Relaxed structures: Fm-3m Mg2Sn(110) on F-43m BP(110)

1 cell of Mg2Sn(110) on 2 of BP(110), with [1-10] along [001]; the film is strained by −5.0% and −5.0% in the plane and +2.7% along its normal. The learned potential PET-MAD placed the film on the substrate, for up to three pairs of terminations. DFT then relaxed up to 6 Å on each side of the interface, with the rest of the substrate held and the rest of the film rigid, and the same atoms of each slab alone.

The interface (28 B, 20 Mg, 28 P and 10 Sn atoms), relaxed in r2SCAN+rVV10:
86
Lattice="0 4.527 0 -6.4021 0 0 0 0 60.48" pbc="T T F"
P -3.201 1.087 7.524
P 0 1.087 7.524
B -4.801 2.029 7.994
B -1.599 2.029 7.994
B -3.201 0.004 9.242
B 0 0.004 9.242
P -4.801 3.427 9.265
P -1.6 3.427 9.265
P -6.401 1.128 10.862
P -3.2 1.128 10.862
B -4.801 2.262 10.875
B -1.599 2.262 10.875
B -3.201 0 12.469
B 0 0 12.469
P -4.802 3.395 12.469
P -1.601 3.395 12.469
P -3.201 1.132 14.069
P 0 1.132 14.069
B -4.802 2.264 14.069
B -1.601 2.264 14.069
B -3.201 0 15.67
B 0 0 15.67
P -4.802 3.395 15.67
P -1.601 3.395 15.67
P -3.201 1.132 17.27
P 0 1.132 17.27
B -4.802 2.264 17.27
B -1.601 2.264 17.27
B -3.201 0 18.871
B 0 0 18.871
P -4.802 3.395 18.871
P -1.601 3.395 18.871
P -3.201 1.132 20.471
P 0 1.132 20.471
B -4.802 2.264 20.471
B -1.601 2.264 20.471
B -3.201 0 22.072
B 0 0 22.072
P -4.802 3.395 22.072
P -1.601 3.395 22.072
P -6.401 1.131 23.682
P -3.2 1.137 23.669
B -4.804 2.265 23.672
B -1.596 2.265 23.672
B 0 0.007 25.294
P -4.81 3.394 25.277
P -1.592 3.394 25.278
B -3.201 4.51 25.253
P -3.201 1.17 26.843
P 0 1.127 26.931
B -4.804 2.252 26.864
B -1.597 2.252 26.865
B -3.201 4.32 28.119
P -4.789 3.375 28.506
P -1.612 3.377 28.509
B -6.401 4.475 28.478
Sn -6.391 0.564 30.805
Mg -4.789 2.773 30.984
Mg -1.59 2.774 30.987
Mg -4.825 0.507 33.259
Mg -1.558 0.507 33.26
Sn -3.192 2.773 33.342
Sn -6.391 0.516 35.734
Mg -4.752 2.78 35.734
Mg -1.631 2.78 35.734
Mg -4.832 0.517 38.181
Mg -1.551 0.516 38.181
Sn -3.19 2.78 38.181
Sn -6.391 0.516 40.628
Mg -4.752 2.78 40.628
Mg -1.631 2.78 40.628
Mg -4.832 0.517 43.075
Mg -1.551 0.516 43.075
Sn -3.19 2.78 43.075
Sn -6.391 0.516 45.522
Mg -4.752 2.78 45.522
Mg -1.631 2.78 45.522
Mg -4.832 0.517 47.969
Mg -1.551 0.516 47.969
Sn -3.19 2.78 47.969
Sn -6.392 0.517 50.395
Mg -4.709 2.78 50.467
Mg -1.671 2.78 50.467
Mg -1.622 0.514 52.748
Mg -4.764 0.514 52.751
Sn -3.193 2.776 53.004

The strained slab of Fm-3m Mg2Sn(110) alone (20 Mg and 10 Sn atoms), relaxed in r2SCAN+rVV10:
30
Lattice="0 4.527 0 -6.4021 0 0 0 0 35.84" pbc="T T F"
Sn -6.385 0.529 6.736
Mg -4.852 2.792 7.024
Mg -1.516 2.792 7.022
Mg -4.868 0.531 9.312
Mg -1.498 0.531 9.312
Sn -3.183 2.794 9.331
Sn -6.384 0.535 11.802
Mg -4.745 2.798 11.802
Mg -1.624 2.799 11.802
Mg -4.825 0.535 14.249
Mg -1.544 0.535 14.249
Sn -3.183 2.798 14.249
Sn -6.384 0.535 16.696
Mg -4.745 2.798 16.696
Mg -1.624 2.799 16.696
Mg -4.825 0.535 19.142
Mg -1.544 0.535 19.143
Sn -3.183 2.798 19.142
Sn -6.384 0.535 21.589
Mg -4.745 2.798 21.59
Mg -1.624 2.799 21.589
Mg -4.825 0.535 24.036
Mg -1.544 0.535 24.037
Sn -3.183 2.798 24.036
Sn -6.385 0.535 26.462
Mg -4.701 2.798 26.535
Mg -1.663 2.799 26.534
Mg -4.757 0.532 28.818
Mg -1.615 0.533 28.816
Sn -3.186 2.795 29.071
